Relaxed structures from a DFT study of 1,3-dimethylimidazol-2-ylidene adsorbed on 4H-SiC(0001), with one OH on each top Si atom

They can include metastable forms and reference structures, such as a clean host or a free molecule. Learned potentials proposed many of the starting structures, and made any amorphous part.

A slab (C53H32N2O12Si48), relaxed in r2SCAN+rVV10 with the first 36 atoms held:
147
Lattice="10.6518 0 0 -5.3259 9.2248 0 0 0 32" pbc="T T F"
H 0 0 5
H 5.326 0 5
H 2.663 1.538 5
H 7.989 1.538 5
H 0 3.075 5
H 5.326 3.075 5
H -2.663 4.613 5
H 2.663 4.613 5
H 0 6.15 5
H 5.326 6.15 5
H -2.663 7.688 5
H 2.663 7.688 5
C 0 0 6.098
C 5.326 0 6.098
C 2.663 1.537 6.098
C 7.989 1.537 6.098
C 0 3.075 6.098
C 5.326 3.075 6.098
C -2.663 4.612 6.098
C 2.663 4.612 6.098
C 0 6.15 6.098
C 5.326 6.15 6.098
C -2.663 7.687 6.098
C 2.663 7.687 6.098
Si 3.551 0 6.729
Si 8.877 0 6.729
Si 0.888 1.537 6.729
Si 6.213 1.537 6.729
Si -1.775 3.075 6.729
Si 3.551 3.075 6.729
Si 0.888 4.612 6.729
Si 6.213 4.612 6.729
Si -1.775 6.15 6.729
Si 3.551 6.15 6.729
Si -4.438 7.687 6.729
Si 0.888 7.687 6.729
C 3.55 0 8.618
C 8.878 0.002 8.614
C 0.887 1.538 8.618
C 6.213 1.534 8.617
C -1.776 3.076 8.618
C 3.552 3.075 8.614
C 0.887 4.612 8.617
C 6.215 4.611 8.618
C -1.776 6.15 8.617
C 3.552 6.151 8.616
C -4.437 7.686 8.618
C 0.887 7.685 8.617
Si 2.663 1.539 9.244
Si 7.989 1.538 9.244
Si -0.001 3.077 9.249
Si 5.326 3.073 9.245
Si 2.664 4.612 9.242
Si -0.002 6.148 9.249
Si 5.327 6.147 9.246
Si -2.661 7.687 9.249
Si 2.664 7.691 9.242
Si -5.325 9.224 9.243
Si -0.001 9.22 9.249
Si -2.66 4.614 9.251
C 2.663 1.541 11.128
C 7.988 1.54 11.127
C -0.003 3.076 11.135
C 5.326 3.07 11.127
C -2.659 4.617 11.138
C 2.664 4.613 11.12
C -0.001 6.145 11.131
C 5.326 6.144 11.13
C -2.66 7.689 11.135
C 2.665 7.695 11.121
C -5.324 9.221 11.124
C -0.002 9.217 11.134
Si 1.777 0.005 11.759
Si 7.1 0.004 11.764
Si 4.439 1.53 11.761
Si 9.764 1.532 11.757
Si 1.774 3.082 11.758
Si 7.102 3.079 11.76
Si -0.884 4.616 11.79
Si 4.436 4.604 11.761
Si -3.55 6.154 11.768
Si 1.777 6.156 11.752
Si -0.883 7.674 11.784
Si 4.438 7.682 11.755
C 9.769 1.52 13.647
C 7.106 3.083 13.647
C 1.792 6.165 13.612
C 4.449 7.675 13.648
C 1.781 0.015 13.651
C 7.103 0.011 13.662
C 4.442 1.523 13.654
C 1.778 3.091 13.651
C -0.878 4.61 13.697
C 4.443 4.593 13.659
C -3.547 6.162 13.664
C -0.879 7.665 13.68
Si 2.673 1.557 14.247
Si 2.663 4.641 14.249
Si 2.675 7.689 14.243
Si -5.315 9.207 14.248
Si 8.001 1.55 14.253
Si 0.007 3.06 14.257
Si 5.338 3.053 14.256
Si -2.653 4.622 14.273
Si 5.333 6.132 14.256
Si -2.648 7.703 14.261
Si 0.005 9.204 14.275
Si 0.051 6.144 14.373
O 2.718 1.648 15.909
O 8.12 1.64 15.909
O 0.065 2.909 15.915
O 5.413 2.967 15.916
O 7.945 4.645 15.925
O 2.636 4.773 15.905
O 5.389 6.04 15.919
O 2.806 7.734 15.896
O -2.624 7.82 15.921
O -5.241 9.123 15.912
O 0.045 9.186 15.929
O 0.294 6.142 15.951
H 1.821 5.323 16.106
H 1.883 2.034 16.222
H -0.745 2.466 16.227
H 7.073 4.962 16.214
H -3.421 8.277 16.238
H 7.321 2.021 16.304
H 4.654 2.484 16.278
H 4.543 5.712 16.269
H 1.93 7.715 16.315
H -0.68 8.655 16.291
H 4.61 8.713 16.278
H -0.228 5.315 17.297
H -2.371 6.503 17.581
H 1.761 3.745 17.668
C -0.572 4.773 18.22
H 1.287 2.173 18.34
H 6.982 5.604 18.38
C 1.365 3.24 18.546
C -2.679 6.035 18.514
N 0.043 3.767 18.855
N -1.731 4.984 18.851
H -2.702 6.768 19.321
H 2.022 3.404 19.4
C -0.75 3.321 19.888
C -1.869 4.088 19.885
H -0.454 2.5 20.517
H 7.908 4.07 20.509

A slab (C53H32N2O12Si48), relaxed in r2SCAN+rVV10 with the first 36 atoms held:
147
Lattice="10.6518 0 0 -5.3259 9.2248 0 0 0 32" pbc="T T F"
H 0 0 5
H 5.326 0 5
H 2.663 1.538 5
H 7.989 1.538 5
H 0 3.075 5
H 5.326 3.075 5
H -2.663 4.613 5
H 2.663 4.613 5
H 0 6.15 5
H 5.326 6.15 5
H -2.663 7.688 5
H 2.663 7.688 5
C 0 0 6.098
C 5.326 0 6.098
C 2.663 1.537 6.098
C 7.989 1.537 6.098
C 0 3.075 6.098
C 5.326 3.075 6.098
C -2.663 4.612 6.098
C 2.663 4.612 6.098
C 0 6.15 6.098
C 5.326 6.15 6.098
C -2.663 7.687 6.098
C 2.663 7.687 6.098
Si 3.551 0 6.729
Si 8.877 0 6.729
Si 0.888 1.537 6.729
Si 6.213 1.537 6.729
Si -1.775 3.075 6.729
Si 3.551 3.075 6.729
Si 0.888 4.612 6.729
Si 6.213 4.612 6.729
Si -1.775 6.15 6.729
Si 3.551 6.15 6.729
Si -4.438 7.687 6.729
Si 0.888 7.687 6.729
C 3.551 0.001 8.616
C 8.876 0.001 8.617
C 0.887 1.535 8.617
C 6.215 1.536 8.618
C -1.776 3.075 8.618
C 3.551 3.077 8.614
C 0.887 4.61 8.617
C 6.213 4.614 8.618
C -1.775 6.15 8.614
C 3.55 6.151 8.618
C -4.439 7.687 8.617
C 0.889 7.686 8.618
Si 2.663 1.541 9.242
Si 7.99 1.538 9.249
Si -0.001 3.071 9.249
Si 5.327 3.074 9.243
Si -2.663 4.614 9.244
Si 2.663 4.613 9.244
Si 0 6.148 9.245
Si 5.324 6.152 9.249
Si -2.662 7.687 9.242
Si 0.001 9.222 9.246
Si 5.324 9.223 9.249
Si 2.665 7.689 9.251
C 2.664 1.545 11.121
C 7.991 1.54 11.135
C -0.002 3.067 11.134
C 5.327 3.072 11.124
C -2.663 4.617 11.128
C 2.662 4.615 11.126
C -0.001 6.145 11.127
C 5.322 6.151 11.135
C -2.662 7.688 11.12
C 2.666 7.692 11.138
C 0 9.219 11.13
C 5.324 9.22 11.131
Si 1.776 0.006 11.752
Si 7.101 0.005 11.768
Si 4.438 1.532 11.755
Si 9.768 1.525 11.783
Si 1.773 3.079 11.764
Si 7.102 3.08 11.759
Si -0.888 4.605 11.761
Si 4.437 4.607 11.757
Si -3.553 6.158 11.759
Si 1.775 6.154 11.76
Si -0.891 7.679 11.761
Si 4.441 7.691 11.79
C 1.791 0.016 13.613
C 4.448 1.525 13.647
C 4.442 4.595 13.646
C 1.779 6.159 13.647
C 7.104 0.013 13.664
C 9.772 1.516 13.679
C 1.777 3.087 13.661
C 7.106 3.091 13.651
C -0.884 4.598 13.654
C -3.549 6.167 13.652
C -0.884 7.668 13.659
C 4.447 7.685 13.697
Si 2.674 1.54 14.243
Si 5.336 3.058 14.248
Si -2.654 4.633 14.248
Si 8.003 1.554 14.261
Si 0.005 3.054 14.274
Si 2.673 4.625 14.253
Si 0.011 6.128 14.256
Si 5.331 6.135 14.257
Si -2.664 7.717 14.25
Si 2.672 7.698 14.272
Si 0.006 9.207 14.255
Si -5.276 9.218 14.373
O 2.808 1.591 15.896
O 8.027 1.673 15.92
O 0.049 3.034 15.929
O 5.41 2.974 15.911
O -2.609 4.725 15.91
O 2.791 4.716 15.909
O 0.087 6.043 15.916
O 5.388 5.985 15.915
O 2.616 7.72 15.925
O -2.691 7.852 15.905
O 0.061 9.115 15.919
O -5.038 9.215 15.951
H -3.505 8.402 16.108
H 7.231 2.134 16.237
H 7.211 5.115 16.224
H 4.579 5.54 16.227
H 1.742 8.033 16.212
H 1.934 1.604 16.317
H -0.673 2.499 16.292
H 4.608 2.564 16.276
H 1.993 5.103 16.302
H -0.672 5.56 16.279
H -0.785 8.786 16.268
H 5.068 8.404 17.296
H 8.243 0.365 17.577
H -3.597 6.842 17.672
C 4.72 7.864 18.219
H 6.586 5.269 18.345
H 1.618 8.681 18.366
C 6.66 6.336 18.55
C 2.606 9.118 18.507
N 3.558 8.072 18.847
N 5.336 6.86 18.856
H 7.9 0.625 19.315
H -3.338 6.504 19.406
C 4.541 6.411 19.887
C 3.421 7.176 19.881
H 4.838 5.592 20.517
H 2.545 7.157 20.504

A slab (C53H32N2O12Si48), relaxed in r2SCAN+rVV10 with the first 36 atoms held:
147
Lattice="10.6518 0 0 -5.3259 9.2248 0 0 0 32" pbc="T T F"
H 0 0 5
H 5.326 0 5
H 2.663 1.538 5
H 7.989 1.538 5
H 0 3.075 5
H 5.326 3.075 5
H -2.663 4.613 5
H 2.663 4.613 5
H 0 6.15 5
H 5.326 6.15 5
H -2.663 7.688 5
H 2.663 7.688 5
C 0 0 6.098
C 5.326 0 6.098
C 2.663 1.537 6.098
C 7.989 1.537 6.098
C 0 3.075 6.098
C 5.326 3.075 6.098
C -2.663 4.612 6.098
C 2.663 4.612 6.098
C 0 6.15 6.098
C 5.326 6.15 6.098
C -2.663 7.687 6.098
C 2.663 7.687 6.098
Si 3.551 0 6.729
Si 8.877 0 6.729
Si 0.888 1.537 6.729
Si 6.213 1.537 6.729
Si -1.775 3.075 6.729
Si 3.551 3.075 6.729
Si 0.888 4.612 6.729
Si 6.213 4.612 6.729
Si -1.775 6.15 6.729
Si 3.551 6.15 6.729
Si -4.438 7.687 6.729
Si 0.888 7.687 6.729
C 3.551 0.001 8.618
C 8.877 0.001 8.615
C 0.89 1.536 8.618
C 6.213 1.537 8.617
C -1.775 3.076 8.616
C 3.551 3.076 8.618
C 0.889 4.612 8.617
C 6.213 4.61 8.618
C -1.775 6.151 8.615
C 3.551 6.151 8.617
C 0.887 7.688 8.617
C 6.213 7.685 8.617
Si 5.325 0.001 9.249
Si 2.666 1.539 9.25
Si 7.99 1.539 9.244
Si 0.001 3.073 9.244
Si 5.325 3.072 9.25
Si -2.663 4.614 9.244
Si 2.664 4.614 9.247
Si 0 6.149 9.243
Si 5.325 6.147 9.247
Si -2.663 7.688 9.245
Si 2.663 7.69 9.244
Si -5.325 9.223 9.245
C 5.324 0 11.136
C 2.667 1.542 11.136
C 7.99 1.542 11.125
C 0.001 3.07 11.126
C 5.325 3.07 11.134
C -2.663 4.617 11.126
C 2.665 4.617 11.132
C 0 6.147 11.125
C 5.325 6.143 11.132
C -2.663 7.691 11.127
C 2.663 7.693 11.126
C 5.327 9.22 11.127
Si 1.776 0.006 11.762
Si 7.102 0.008 11.761
Si 4.44 1.537 11.787
Si 9.764 1.531 11.76
Si 1.775 3.081 11.764
Si 7.101 3.08 11.763
Si -0.887 4.607 11.757
Si 4.44 4.602 11.774
Si -3.55 6.155 11.762
Si 1.775 6.158 11.759
Si -0.888 7.681 11.761
Si 4.438 7.681 11.76
C 1.781 0.014 13.649
C 7.108 3.091 13.644
C -0.881 4.598 13.646
C 7.109 0.019 13.651
C 4.446 1.53 13.695
C 9.771 1.521 13.652
C 1.778 3.092 13.654
C 4.442 4.594 13.67
C -3.545 6.165 13.656
C 1.779 6.171 13.651
C -0.883 7.671 13.651
C 4.443 7.673 13.651
Si 2.666 1.557 14.282
Si 8.001 1.562 14.259
Si 0.009 3.058 14.256
Si 5.351 3.069 14.329
Si -2.649 4.626 14.254
Si 2.669 4.632 14.256
Si 0.011 6.131 14.256
Si 5.337 6.133 14.257
Si -2.652 7.707 14.258
Si 2.675 7.71 14.256
Si -5.312 9.207 14.258
Si 0.015 9.204 14.262
O 2.659 1.602 15.924
O 8.075 1.649 15.91
O 0.09 2.989 15.91
O 5.593 3.043 15.936
O -2.511 4.712 15.904
O 2.731 4.722 15.906
O 0.093 6.041 15.91
O 5.41 6.064 15.911
O -2.555 7.796 15.912
O 2.757 7.803 15.912
O -5.231 9.122 15.912
O 0.126 9.054 15.91
H 1.873 2.048 16.279
H 7.29 2.113 16.261
H -0.716 2.613 16.3
H 7.315 4.98 16.332
H 1.902 5.06 16.282
H -0.703 5.627 16.285
H 4.62 5.636 16.277
H -3.343 8.216 16.293
H 1.959 8.223 16.276
H -0.657 8.608 16.273
H 4.614 8.736 16.291
H 5.049 3.324 16.784
H 4.872 1.157 17.696
H 3.237 6.388 17.914
H 3.315 0.499 18.202
C 4.284 3.564 18.273
H 4.926 6.119 18.384
C 4.163 1.107 18.515
C 3.891 5.987 18.691
N 3.725 2.455 18.819
N 3.642 4.576 18.917
H 4.635 0.664 19.394
H 3.725 6.532 19.62
C 2.752 2.757 19.747
C 2.696 4.11 19.807
H 2.201 2.002 20.279
H 2.082 4.767 20.398

A slab (C53H32N2O12Si48), relaxed in r2SCAN+rVV10 with the first 36 atoms held:
147
Lattice="10.6518 0 0 -5.3259 9.2248 0 0 0 32" pbc="T T F"
H 0 0 5
H 5.326 0 5
H 2.663 1.538 5
H 7.989 1.538 5
H 0 3.075 5
H 5.326 3.075 5
H -2.663 4.613 5
H 2.663 4.613 5
H 0 6.15 5
H 5.326 6.15 5
H -2.663 7.688 5
H 2.663 7.688 5
C 0 0 6.098
C 5.326 0 6.098
C 2.663 1.537 6.098
C 7.989 1.537 6.098
C 0 3.075 6.098
C 5.326 3.075 6.098
C -2.663 4.612 6.098
C 2.663 4.612 6.098
C 0 6.15 6.098
C 5.326 6.15 6.098
C -2.663 7.687 6.098
C 2.663 7.687 6.098
Si 3.551 0 6.729
Si 8.877 0 6.729
Si 0.888 1.537 6.729
Si 6.213 1.537 6.729
Si -1.775 3.075 6.729
Si 3.551 3.075 6.729
Si 0.888 4.612 6.729
Si 6.213 4.612 6.729
Si -1.775 6.15 6.729
Si 3.551 6.15 6.729
Si -4.438 7.687 6.729
Si 0.888 7.687 6.729
C 3.551 0.001 8.617
C 8.877 0.001 8.616
C 0.889 1.537 8.617
C 6.213 1.535 8.617
C -1.775 3.076 8.615
C 3.551 3.076 8.617
C 0.887 4.613 8.618
C 6.213 4.609 8.617
C -1.776 6.151 8.617
C 3.551 6.151 8.615
C -4.437 7.686 8.617
C 0.887 7.686 8.617
Si 2.664 1.539 9.248
Si 7.989 1.539 9.244
Si 0 3.074 9.244
Si 5.325 3.071 9.248
Si -2.663 4.613 9.244
Si 2.663 4.615 9.244
Si 5.326 6.147 9.243
Si -0.001 6.15 9.249
Si -2.661 7.689 9.249
Si 2.663 7.689 9.244
Si -5.325 9.223 9.244
Si -0.001 9.222 9.249
C 2.665 1.541 11.132
C 7.989 1.543 11.125
C 0 3.071 11.126
C 5.325 3.068 11.133
C -2.663 4.615 11.126
C 2.663 4.618 11.127
C -0.002 6.149 11.135
C 5.325 6.143 11.123
C -2.661 7.692 11.134
C 2.663 7.691 11.125
C -0.002 9.219 11.133
C 5.327 9.221 11.126
Si 1.775 0.007 11.765
Si 7.1 0.007 11.761
Si 4.441 1.526 11.776
Si 9.763 1.531 11.757
Si 1.775 3.082 11.758
Si 7.101 3.08 11.763
Si -0.888 4.607 11.762
Si 4.438 4.605 11.761
Si -3.551 6.153 11.758
Si 1.774 6.157 11.762
Si -0.886 7.686 11.783
Si 4.439 7.68 11.755
C 7.107 0.018 13.64
C 9.77 1.523 13.648
C 1.78 3.094 13.648
C -3.549 6.159 13.642
C 4.448 7.669 13.643
C 1.78 0.018 13.658
C 4.445 1.515 13.674
C 7.105 3.091 13.656
C -0.882 4.597 13.654
C 4.442 4.595 13.654
C 1.78 6.169 13.655
C -0.883 7.677 13.688
Si 2.678 7.715 14.244
Si 2.674 1.559 14.26
Si 8.001 1.553 14.255
Si 0.011 3.057 14.253
Si 5.336 3.055 14.269
Si -2.652 4.631 14.259
Si 2.673 4.633 14.254
Si 0.012 6.133 14.27
Si 5.338 6.13 14.253
Si -2.662 7.698 14.267
Si 0.023 9.207 14.331
Si 5.335 9.207 14.254
O 8.123 1.642 15.906
O 2.732 1.683 15.912
O 0.113 2.974 15.907
O 5.426 3.006 15.922
O -2.549 4.715 15.91
O 2.751 4.712 15.91
O 0.119 6.024 15.922
O 5.416 6.057 15.909
O -2.673 7.72 15.91
O 2.754 7.834 15.895
O -5.257 9.118 15.91
O 0.257 9.191 15.936
H 1.968 8.33 16.203
H 7.301 1.958 16.314
H 1.948 2.147 16.252
H -0.688 2.59 16.301
H 4.648 2.585 16.32
H 1.924 5.064 16.279
H 7.316 5.118 16.309
H 4.632 5.631 16.291
H -0.704 5.692 16.317
H -3.52 8.049 16.251
H 4.572 8.743 16.266
H -0.307 8.948 16.807
H 2.396 0.424 17.67
H 1.511 6.746 17.823
C -0.769 8.444 18.3
H -3.977 8.422 18.417
H 1.929 8.326 18.502
C -3.142 9.104 18.584
C 1.43 7.379 18.704
N 0.037 7.624 19.025
N -1.955 8.36 18.951
H 1.918 0.578 19.38
H 1.911 6.898 19.553
C -1.898 7.507 20.034
C -0.629 7.036 20.08
H -2.747 7.317 20.668
H -0.154 6.347 20.756

A slab (C53H32N2O12Si48), relaxed in r2SCAN+rVV10 with the first 36 atoms held:
147
Lattice="10.6518 0 0 -5.3259 9.2248 0 0 0 32" pbc="T T F"
H 0 0 5
H 5.326 0 5
H 2.663 1.538 5
H 7.989 1.538 5
H 0 3.075 5
H 5.326 3.075 5
H -2.663 4.613 5
H 2.663 4.613 5
H 0 6.15 5
H 5.326 6.15 5
H -2.663 7.688 5
H 2.663 7.688 5
C 0 0 6.098
C 5.326 0 6.098
C 2.663 1.537 6.098
C 7.989 1.537 6.098
C 0 3.075 6.098
C 5.326 3.075 6.098
C -2.663 4.612 6.098
C 2.663 4.612 6.098
C 0 6.15 6.098
C 5.326 6.15 6.098
C -2.663 7.687 6.098
C 2.663 7.687 6.098
Si 3.551 0 6.729
Si 8.877 0 6.729
Si 0.888 1.537 6.729
Si 6.213 1.537 6.729
Si -1.775 3.075 6.729
Si 3.551 3.075 6.729
Si 0.888 4.612 6.729
Si 6.213 4.612 6.729
Si -1.775 6.15 6.729
Si 3.551 6.15 6.729
Si -4.438 7.687 6.729
Si 0.888 7.687 6.729
C 3.55 -0.001 8.618
C 8.878 0.002 8.613
C 0.887 1.54 8.618
C 6.213 1.535 8.617
C -1.776 3.078 8.618
C 3.552 3.074 8.614
C 0.888 4.613 8.616
C 6.215 4.612 8.62
C -1.776 6.151 8.618
C 3.553 6.151 8.616
C -4.437 7.687 8.619
C 0.887 7.686 8.616
Si 0.001 0 9.244
Si 2.663 1.538 9.244
Si 7.989 1.538 9.243
Si -0.002 3.078 9.248
Si 5.326 3.074 9.245
Si 2.665 4.612 9.24
Si -0.002 6.149 9.248
Si 5.328 6.149 9.249
Si 2.665 7.69 9.24
Si -0.002 9.221 9.247
Si -2.661 4.615 9.254
Si -2.662 7.686 9.253
C 0.002 0 11.127
C 2.663 1.541 11.127
C 7.989 1.539 11.124
C -0.003 3.079 11.134
C 5.327 3.072 11.128
C -2.66 4.617 11.144
C 2.665 4.612 11.117
C -0.002 6.148 11.128
C 5.328 6.147 11.136
C -2.661 7.687 11.142
C 2.666 7.693 11.116
C -0.003 9.219 11.132
Si 1.777 6.154 11.746
Si 1.777 0.005 11.762
Si 7.099 0.002 11.755
Si 4.438 1.533 11.759
Si 9.764 1.536 11.757
Si 1.774 3.081 11.756
Si 7.102 3.076 11.761
Si -0.882 4.619 11.79
Si 4.436 4.609 11.761
Si -3.55 6.152 11.784
Si -0.883 7.676 11.783
Si 4.438 7.686 11.758
C 7.101 0 13.644
C 9.768 1.526 13.649
C 1.776 3.087 13.646
C 7.106 3.07 13.65
C 1.791 6.158 13.603
C 4.446 7.681 13.648
C 1.782 0.014 13.655
C 4.442 1.527 13.653
C -0.875 4.616 13.698
C 4.442 4.599 13.656
C -3.544 6.154 13.692
C -0.877 7.669 13.683
Si 7.996 1.525 14.248
Si 2.674 1.558 14.25
Si 2.663 4.635 14.242
Si 2.669 7.68 14.238
Si 0.007 3.062 14.257
Si 5.335 3.061 14.251
Si -2.65 4.6 14.281
Si 5.327 6.137 14.279
Si -2.645 7.703 14.271
Si -5.315 9.209 14.251
Si 0.007 9.211 14.263
Si 0.055 6.147 14.366
O 5.411 0.007 15.92
O 8.109 1.494 15.905
O 2.729 1.661 15.912
O 0.081 2.908 15.917
O 5.415 3.029 15.91
O 8.002 4.495 15.928
O 2.616 4.748 15.898
O 5.32 6.095 15.933
O 0.308 6.153 15.948
O 2.727 7.683 15.894
O -2.595 7.84 15.927
O -5.221 9.124 15.914
H 1.784 5.274 16.093
H 1.9 2.054 16.23
H 1.858 7.4 16.244
H -3.399 8.283 16.249
H 7.326 1.126 16.337
H -0.707 2.453 16.253
H 4.633 2.615 16.305
H 7.19 4.075 16.251
H 4.454 5.8 16.261
H -0.642 8.732 16.32
H 4.654 8.686 16.294
H -0.388 5.381 17.307
H -2.626 6.466 17.514
H 1.625 3.885 17.694
C -0.753 4.832 18.21
H 6.761 5.442 18.183
C -2.957 5.952 18.413
H 1.254 2.331 18.456
C 1.256 3.412 18.599
N -1.943 4.979 18.799
N -0.103 3.862 18.866
H -3.104 6.655 19.233
H 1.892 3.671 19.446
C -2.063 4.074 19.828
C -0.904 3.37 19.871
H 7.694 4.005 20.42
H -0.584 2.567 20.51
